Relaxed structures: P42/mnm FeGa3(111) on R-3m Sb2Te3(0001)

1 cell of FeGa3(111) on 4 of Sb2Te3(0001), with [1-10] along [1-210]; the film is strained by −1.8% and −4.9% in the plane and +2.2% along its normal. The learned potential PET-MAD placed the film on the substrate, for up to three pairs of terminations. DFT then relaxed up to 6 Å on each side of the interface, with the rest of the substrate held and the rest of the film rigid, and the same atoms of each slab alone.

The interface (28 Fe, 84 Ga, 24 Sb and 36 Te atoms), relaxed in r2SCAN+rVV10:
172
Lattice="8.5641 0 0 -4.2821 7.4168 0 0 0 69.12" pbc="T T F"
Te 0.005 0 6.812
Te 4.287 0 6.812
Te -2.136 3.709 6.812
Te 2.146 3.709 6.812
Sb 2.145 1.239 8.504
Sb 6.427 1.239 8.504
Sb 0.004 4.948 8.504
Sb 4.286 4.948 8.504
Te 0.002 2.474 10.476
Te 4.284 2.474 10.476
Te -2.139 6.183 10.476
Te 2.143 6.183 10.476
Sb 0 0 12.443
Sb 4.282 0 12.443
Sb -2.141 3.708 12.443
Sb 2.141 3.708 12.443
Te 2.141 1.236 14.144
Te 6.423 1.236 14.144
Te 0 4.944 14.144
Te 4.282 4.944 14.144
Te 0 2.472 17.173
Te 4.282 2.472 17.173
Te -2.141 6.181 17.173
Te 2.141 6.181 17.173
Sb 0 0 18.874
Sb 4.282 0 18.874
Sb -2.141 3.708 18.874
Sb 2.141 3.708 18.874
Te 2.141 1.236 20.848
Te 6.423 1.236 20.848
Te 0 4.944 20.848
Te 4.282 4.944 20.848
Sb 0 2.472 22.822
Sb 4.282 2.472 22.822
Sb -2.141 6.181 22.822
Sb 2.141 6.181 22.822
Te 0 0 24.523
Te 4.282 0 24.523
Te -2.141 3.708 24.523
Te 2.141 3.708 24.523
Te 2.141 1.236 27.552
Te 6.423 1.236 27.552
Te 0 4.944 27.552
Te 4.282 4.944 27.552
Sb 0 2.472 29.253
Sb 4.282 2.472 29.253
Sb -2.141 6.181 29.253
Sb 2.141 6.181 29.253
Te -0.013 0.068 31.204
Te 2.137 3.727 31.244
Te 6.365 3.753 31.217
Te 0.075 7.344 31.21
Sb 2.081 1.241 32.887
Sb 4.203 4.97 33.237
Sb 0.131 5.093 33.228
Sb 5.176 2.316 33.986
Te -0.006 2.148 34.732
Te -2.192 6.133 34.891
Te 1.909 6.543 35.042
Te 3.37 2.451 36.225
Ga 6.249 3.497 36.228
Ga 1.281 0.808 36.706
Ga 0.035 4.489 37.523
Fe 1.375 6.378 37.538
Ga 2.724 4.598 37.693
Ga 5.669 1.268 37.923
Ga -0.795 7.041 38.054
Ga 3.489 7.116 38.139
Fe 4.37 3.236 38.446
Fe -1.653 3.289 38.437
Ga -2.961 5.256 38.523
Fe 1.336 0.093 38.934
Ga 0.058 2.042 39.302
Ga 2.747 1.931 39.418
Ga 1.359 6.149 39.979
Ga -0.862 4.508 40.235
Ga 3.592 4.432 40.295
Ga 5.657 2.713 40.389
Ga 4.272 6.997 40.936
Ga -1.609 6.976 40.962
Fe 1.349 1.477 41.346
Ga 1.342 3.74 41.732
Ga -0.777 1.969 42.039
Fe 0.019 5.694 42.017
Fe 2.69 5.681 42.019
Ga 3.486 1.949 42.06
Ga 5.644 0.205 42.284
Fe 5.637 2.457 42.713
Ga -1.586 4.391 43.042
Ga 4.321 4.391 43.034
Ga 1.369 1.105 43.697
Ga -0.778 6.852 43.88
Ga 3.489 6.853 43.881
Ga 1.344 5.166 44.053
Ga 4.285 1.915 44.709
Ga 6.945 1.893 44.724
Fe 5.639 3.834 45.039
Ga -2.938 6.075 45.458
Fe 0.019 0.604 45.72
Fe 2.691 0.59 45.726
Ga -0.784 4.306 45.722
Ga 3.499 4.308 45.728
Ga 1.365 2.535 45.984
Fe 1.355 4.779 46.408
Ga 0.039 6.712 46.729
Ga 2.696 6.712 46.737
Ga 5.651 3.427 47.392
Ga -0.778 1.757 47.575
Ga 3.489 1.758 47.576
Ga 1.344 0.071 47.748
Ga 0.003 4.236 48.404
Ga 2.663 4.215 48.419
Fe 1.357 6.155 48.734
Ga 5.626 0.979 49.154
Fe -1.591 2.912 49.421
Fe 4.301 2.925 49.415
Ga -0.783 6.63 49.423
Ga 3.498 6.627 49.417
Ga 5.647 4.857 49.679
Fe -2.927 7.1 50.103
Ga 0.039 1.617 50.424
Ga 2.696 1.617 50.432
Ga 1.369 5.748 51.087
Ga -0.793 4.08 51.271
Ga 3.505 4.079 51.27
Ga 5.626 2.392 51.443
Ga -1.619 6.536 52.114
Ga 4.285 6.558 52.099
Fe 1.357 1.06 52.429
Ga 1.344 3.301 52.849
Ga -0.783 1.534 53.118
Ga 3.498 1.532 53.112
Fe 0.019 5.247 53.11
Fe 2.691 5.233 53.116
Ga 1.365 7.179 53.374
Fe 5.638 2.005 53.798
Ga -1.586 3.938 54.127
Ga 4.321 3.939 54.119
Ga 1.369 0.653 54.782
Ga -0.778 6.4 54.965
Ga 3.489 6.401 54.966
Ga 1.344 4.714 55.138
Ga 6.946 1.441 55.809
Ga 4.285 1.463 55.794
Fe 5.639 3.381 56.124
Ga -2.938 5.622 56.544
Fe 0.009 0.149 56.822
Fe 2.697 0.137 56.818
Ga -0.765 3.877 56.768
Ga 3.469 3.885 56.757
Ga 1.358 2.091 57.088
Fe 1.35 4.353 57.53
Ga 0.017 6.27 57.929
Ga 2.699 6.279 57.929
Ga 5.649 3.114 58.406
Ga 3.555 1.283 58.644
Ga 7.745 1.302 58.666
Ga -2.903 7.046 58.859
Ga -0.044 3.827 59.467
Ga 2.758 3.787 59.45
Fe 1.384 5.692 59.939
Fe 4.477 2.528 60.34
Fe 6.815 2.535 60.425
Ga 5.639 0.5 60.565
Ga 3.477 6.13 60.862
Ga -0.701 6.201 60.903
Ga 5.586 4.548 60.984
Fe -2.899 6.869 61.15
Ga -0.041 1.218 61.344
Ga 2.692 1.412 61.326
Ga 1.483 4.348 61.855
Ga -0.833 3.551 62.329

The strained slab of P42/mnm FeGa3(111) alone (28 Fe and 84 Ga atoms), relaxed in r2SCAN+rVV10:
112
Lattice="8.5641 0 0 -4.2821 7.4168 0 0 0 38.4" pbc="T T F"
Ga 0.058 2.002 6.52
Ga 2.59 2.015 6.588
Ga -0.039 4.596 6.965
Ga 2.775 4.609 6.952
Ga 5.637 1.294 7.228
Fe 1.363 6.372 7.163
Ga -0.812 7.1 7.447
Ga 3.537 7.123 7.434
Ga -2.923 5.318 7.847
Fe -1.693 3.26 7.91
Fe 4.399 3.252 7.901
Fe 1.369 0.203 8.384
Ga -0.029 2.04 9.047
Ga 2.776 2.022 9.078
Ga 1.359 6.189 9.462
Ga 3.571 4.58 9.649
Ga -0.86 4.578 9.66
Ga 5.639 2.734 9.897
Ga -1.589 6.991 10.405
Ga 4.306 6.992 10.396
Fe 1.355 1.487 10.88
Ga 1.358 3.769 11.224
Fe 0.014 5.7 11.515
Fe 2.712 5.692 11.51
Ga -0.762 1.954 11.63
Ga 3.482 1.954 11.629
Ga 5.649 0.207 11.769
Fe 5.642 2.462 12.219
Ga -1.582 4.395 12.547
Ga 4.326 4.395 12.539
Ga 1.373 1.11 13.202
Ga -0.773 6.857 13.385
Ga 3.494 6.858 13.386
Ga 1.349 5.171 13.558
Ga 4.289 1.919 14.214
Ga 6.95 1.898 14.229
Fe 5.643 3.838 14.544
Ga -2.934 6.079 14.964
Fe 0.023 0.608 15.225
Fe 2.696 0.595 15.231
Ga -0.78 4.31 15.227
Ga 3.504 4.313 15.233
Ga 1.37 2.54 15.489
Fe 1.36 4.784 15.913
Ga 0.044 6.717 16.234
Ga 2.7 6.717 16.242
Ga 5.655 3.432 16.897
Ga -0.773 1.762 17.08
Ga 3.494 1.763 17.081
Ga 1.349 0.075 17.253
Ga 0.007 4.241 17.909
Ga 2.668 4.22 17.924
Fe 1.361 6.16 18.239
Ga 5.63 0.984 18.659
Fe -1.586 2.916 18.926
Fe 4.306 2.93 18.92
Ga -0.778 6.635 18.928
Ga 3.502 6.632 18.922
Ga 5.652 4.862 19.184
Fe -2.922 7.105 19.608
Ga 0.044 1.622 19.929
Ga 2.7 1.622 19.937
Ga 1.373 5.753 20.592
Ga -0.788 4.085 20.776
Ga 3.509 4.084 20.775
Ga 5.631 2.397 20.948
Ga -1.614 6.541 21.619
Ga 4.289 6.563 21.604
Fe 1.361 1.065 21.934
Ga 1.348 3.306 22.354
Ga -0.778 1.539 22.623
Ga 3.502 1.537 22.617
Fe 2.696 5.238 22.621
Fe 0.023 5.252 22.615
Ga 1.369 7.183 22.879
Fe 5.642 2.01 23.303
Ga -1.582 3.943 23.632
Ga 4.326 3.943 23.624
Ga 1.373 0.658 24.287
Ga -0.773 6.405 24.47
Ga 3.494 6.406 24.471
Ga 1.349 4.719 24.643
Ga 6.95 1.446 25.314
Ga 4.289 1.468 25.299
Fe 5.643 3.386 25.629
Ga -2.934 5.627 26.049
Fe 2.701 0.141 26.323
Fe 0.013 0.153 26.327
Ga -0.761 3.882 26.273
Ga 3.473 3.89 26.262
Ga 1.363 2.096 26.593
Fe 1.355 4.358 27.035
Ga 0.021 6.274 27.434
Ga 2.703 6.283 27.434
Ga 5.653 3.119 27.911
Ga 3.56 1.288 28.149
Ga 7.75 1.307 28.171
Ga -2.899 7.051 28.365
Ga -0.039 3.832 28.972
Ga 2.762 3.792 28.955
Fe 1.388 5.697 29.444
Fe 4.481 2.533 29.845
Fe 6.82 2.54 29.931
Ga 5.643 0.505 30.07
Ga 3.481 6.134 30.367
Ga -0.697 6.205 30.408
Ga 5.59 4.553 30.489
Fe -2.894 6.873 30.655
Ga -0.037 1.223 30.849
Ga 2.697 1.417 30.831
Ga 1.487 4.353 31.36
Ga -0.829 3.556 31.834

The interface (28 Fe, 84 Ga, 24 Sb and 36 Te atoms), relaxed in r2SCAN+rVV10:
172
Lattice="8.5641 0 0 -4.2821 7.4168 0 0 0 69.12" pbc="T T F"
Te 0.005 0 6.646
Te 4.287 0 6.646
Te -2.136 3.709 6.646
Te 2.146 3.709 6.646
Sb 2.145 1.239 8.337
Sb 6.427 1.239 8.337
Sb 0.004 4.948 8.337
Sb 4.286 4.948 8.337
Te 0.002 2.474 10.309
Te 4.284 2.474 10.309
Te -2.139 6.183 10.309
Te 2.143 6.183 10.309
Sb 0 0 12.277
Sb 4.282 0 12.277
Sb -2.141 3.708 12.277
Sb 2.141 3.708 12.277
Te 2.141 1.236 13.978
Te 6.423 1.236 13.978
Te 0 4.944 13.978
Te 4.282 4.944 13.978
Te 0 2.472 17.007
Te 4.282 2.472 17.007
Te -2.141 6.181 17.007
Te 2.141 6.181 17.007
Sb 0 0 18.708
Sb 4.282 0 18.708
Sb -2.141 3.708 18.708
Sb 2.141 3.708 18.708
Te 2.141 1.236 20.682
Te 6.423 1.236 20.682
Te 0 4.944 20.682
Te 4.282 4.944 20.682
Sb 0 2.472 22.656
Sb 4.282 2.472 22.656
Sb -2.141 6.181 22.656
Sb 2.141 6.181 22.656
Te 0 0 24.357
Te 4.282 0 24.357
Te -2.141 3.708 24.357
Te 2.141 3.708 24.357
Te 2.141 1.236 27.386
Te 6.423 1.236 27.386
Te 0 4.944 27.386
Te 4.282 4.944 27.386
Sb 0 2.472 29.087
Sb 4.282 2.472 29.087
Sb -2.141 6.181 29.087
Sb 2.141 6.181 29.087
Te 2.161 3.678 31.046
Te 0.008 0.033 31.097
Te 6.414 3.655 31.072
Te 0.009 7.377 31.085
Sb 0.01 4.978 32.931
Sb 4.291 4.974 33.014
Sb 2.169 1.266 33.063
Sb 6.411 1.269 33.064
Te 0.004 2.371 34.79
Te 2.1 6.126 34.783
Te -2.138 6.151 34.78
Te 4.296 2.613 34.879
Ga 0.007 0.05 36.28
Ga 0.04 5.793 36.983
Fe 4.333 2.804 37.416
Ga 2.985 0.872 37.474
Ga 5.676 0.873 37.492
Ga 2.109 3.539 37.8
Ga -2.032 3.558 37.802
Ga 4.296 5.083 37.885
Ga 0.06 1.865 38.434
Fe -3.095 7.192 38.429
Fe 3.201 7.199 38.429
Fe 0.032 4.101 38.768
Ga -1.395 5.888 39.322
Ga 1.508 5.865 39.305
Ga 4.34 2.63 39.847
Ga 2.127 1 40.156
Ga 6.551 0.988 40.167
Ga 4.344 6.563 40.396
Ga -1.296 3.49 40.813
Ga 1.394 3.489 40.823
Fe 0.053 5.384 41.245
Ga 4.334 0.234 41.635
Fe 2.995 2.183 41.924
Fe 5.681 2.176 41.925
Ga -2.055 5.857 42.02
Ga 2.17 5.859 41.999
Ga 4.343 4.101 42.201
Fe 4.337 6.354 42.644
Ga 1.396 0.871 42.972
Ga 7.303 0.871 42.965
Ga 0.068 5.002 43.627
Ga 2.204 3.333 43.81
Ga 6.471 3.334 43.811
Ga 4.326 1.646 43.983
Ga 2.984 5.812 44.639
Ga -2.919 5.79 44.654
Fe 0.056 0.314 44.97
Ga 0.043 2.555 45.389
Ga 2.198 0.786 45.652
Ga 6.481 0.788 45.659
Fe -1.281 4.5 45.65
Fe 1.391 4.487 45.656
Ga 0.065 6.433 45.914
Fe 4.337 1.259 46.339
Ga 3.021 3.192 46.66
Ga 5.678 3.192 46.667
Ga -4.214 7.324 47.322
Ga -2.078 5.654 47.505
Ga 2.189 5.655 47.506
Ga 0.044 3.968 47.678
Ga 2.984 0.717 48.334
Ga 5.645 0.695 48.349
Fe 4.338 2.635 48.665
Ga 4.325 4.876 49.084
Ga 6.48 3.107 49.347
Fe 3.001 6.822 49.345
Ga 2.199 3.11 49.354
Fe -2.891 6.809 49.351
Ga 0.065 1.337 49.609
Fe 0.055 3.581 50.034
Ga -1.261 5.514 50.355
Ga 1.395 5.514 50.362
Ga 4.35 2.229 51.017
Ga 2.189 0.56 51.201
Ga 6.486 0.559 51.2
Ga 4.326 6.289 51.373
Ga -1.298 3.038 52.029
Ga 1.363 3.017 52.044
Fe 0.056 4.957 52.359
Ga 0.043 7.198 52.779
Fe 3.001 1.727 53.04
Fe 5.673 1.713 53.046
Ga -2.083 5.431 53.048
Ga 2.198 5.429 53.042
Ga 4.347 3.659 53.304
Fe 4.337 5.902 53.729
Ga 7.303 0.419 54.049
Ga 1.396 0.419 54.057
Ga 0.068 4.55 54.712
Ga 2.204 2.881 54.895
Ga 6.471 2.882 54.896
Ga 4.326 1.194 55.068
Ga -2.919 5.338 55.739
Ga 2.984 5.36 55.724
Fe 4.338 7.279 56.054
Ga 0.043 2.103 56.474
Ga 2.215 0.356 56.705
Fe 1.38 4.05 56.736
Fe -1.283 4.057 56.74
Ga 6.468 0.356 56.754
Ga 0.054 6.014 56.987
Fe 4.337 0.846 57.445
Ga 2.982 2.78 57.827
Ga 5.697 2.776 57.85
Ga 4.364 6.951 58.336
Ga -2.064 5.223 58.609
Ga 2.209 5.227 58.564
Ga 0.067 3.532 58.781
Ga 2.965 0.343 59.395
Ga 5.675 0.321 59.583
Fe 4.33 2.219 59.743
Ga 4.363 4.414 60.315
Fe 3.135 6.428 60.319
Fe -2.992 6.467 60.366
Ga -0.013 1.107 60.6
Ga 6.343 2.601 60.876
Ga 2.325 2.713 60.892
Fe 0.04 3.344 61.072
Ga 1.376 5.237 61.234
Ga -1.359 5.132 61.308
Ga 2.359 0.393 62.084
Ga 3.926 6.431 62.499

The strained slab of P42/mnm FeGa3(111) alone (28 Fe and 84 Ga atoms), relaxed in r2SCAN+rVV10:
112
Lattice="8.5641 0 0 -4.2821 7.4168 0 0 0 40.32" pbc="T T F"
Ga 4.155 7.323 7.144
Ga 2.899 1.014 7.724
Ga -1.085 5.601 7.981
Ga 5.598 0.928 8.267
Fe 4.186 2.748 8.429
Ga 1.982 3.564 8.513
Ga 6.363 3.41 8.711
Ga 4.199 5.062 8.69
Fe -2.826 7.054 8.839
Fe 3.061 7.16 9.122
Ga 0.025 1.739 9.176
Fe -0.094 4.036 9.512
Ga 1.361 5.825 9.867
Ga 2.423 1.233 10.424
Ga -1.428 5.966 10.365
Ga 4.468 2.703 10.704
Ga 6.584 0.876 10.972
Ga 4.489 6.661 10.99
Ga -1.304 3.428 11.574
Ga 1.358 3.403 11.584
Fe 0.073 5.334 11.992
Ga 4.307 0.204 12.367
Fe 2.999 2.148 12.643
Ga 2.232 5.824 12.611
Fe 5.691 2.135 12.699
Ga -2.043 5.832 12.827
Ga 4.336 4.08 12.957
Fe 4.356 6.335 13.361
Ga 1.414 0.852 13.689
Ga 7.322 0.852 13.681
Ga 0.087 4.983 14.344
Ga 2.223 3.313 14.527
Ga 6.489 3.314 14.528
Ga 4.345 1.627 14.7
Ga -2.9 5.771 15.371
Ga 3.003 5.792 15.356
Fe 0.075 0.294 15.687
Ga 0.062 2.536 16.106
Ga 2.216 0.766 16.369
Ga 6.5 0.769 16.375
Fe -1.263 4.481 16.367
Fe 1.41 4.468 16.373
Ga 0.083 6.413 16.631
Fe 4.356 1.24 17.056
Ga 3.04 3.173 17.376
Ga 5.696 3.173 17.384
Ga -4.195 7.305 18.039
Ga -2.059 5.635 18.222
Ga 2.207 5.636 18.223
Ga 0.062 3.948 18.395
Ga 3.003 0.697 19.051
Ga 5.664 0.676 19.066
Fe 4.357 2.616 19.381
Ga 4.344 4.857 19.801
Ga 2.217 3.091 20.07
Ga 6.498 3.088 20.064
Fe -2.873 6.789 20.068
Fe 3.019 6.803 20.062
Ga 0.083 1.318 20.326
Fe 0.074 3.561 20.751
Ga -1.243 5.495 21.071
Ga 1.414 5.495 21.079
Ga 4.369 2.209 21.734
Ga 2.207 0.541 21.918
Ga 6.505 0.54 21.917
Ga 4.345 6.27 22.09
Ga -1.279 3.019 22.746
Ga 1.382 2.997 22.761
Fe 0.075 4.938 23.076
Ga 0.062 7.179 23.496
Fe 3.019 1.708 23.757
Fe 5.692 1.694 23.763
Ga -2.065 5.412 23.765
Ga 2.216 5.41 23.759
Ga 4.365 3.64 24.021
Fe 4.356 5.883 24.445
Ga 1.414 0.399 24.774
Ga 7.322 0.4 24.766
Ga 0.087 4.531 25.429
Ga 2.223 2.861 25.612
Ga 6.489 2.862 25.613
Ga 4.345 1.175 25.785
Ga 3.003 5.34 26.441
Ga -2.901 5.319 26.456
Fe 4.357 7.259 26.771
Ga 0.062 2.083 27.191
Ga 2.234 0.337 27.422
Ga 6.487 0.337 27.471
Fe -1.264 4.038 27.457
Fe 1.399 4.03 27.453
Ga 0.073 5.994 27.704
Fe 4.355 0.826 28.162
Ga 3.001 2.761 28.543
Ga 5.716 2.757 28.567
Ga 4.383 6.931 29.053
Ga -2.046 5.204 29.326
Ga 2.227 5.207 29.281
Ga 0.085 3.513 29.497
Ga 2.984 0.323 30.112
Ga 5.694 0.301 30.3
Fe 4.348 2.199 30.459
Ga 4.382 4.394 31.032
Fe 3.154 6.408 31.036
Fe -2.973 6.448 31.083
Ga 0.005 1.088 31.317
Ga 6.362 2.582 31.593
Ga 2.344 2.693 31.609
Fe 0.058 3.325 31.789
Ga -1.34 5.112 32.025
Ga 1.395 5.217 31.951
Ga 2.378 0.373 32.8
Ga 3.945 6.411 33.216
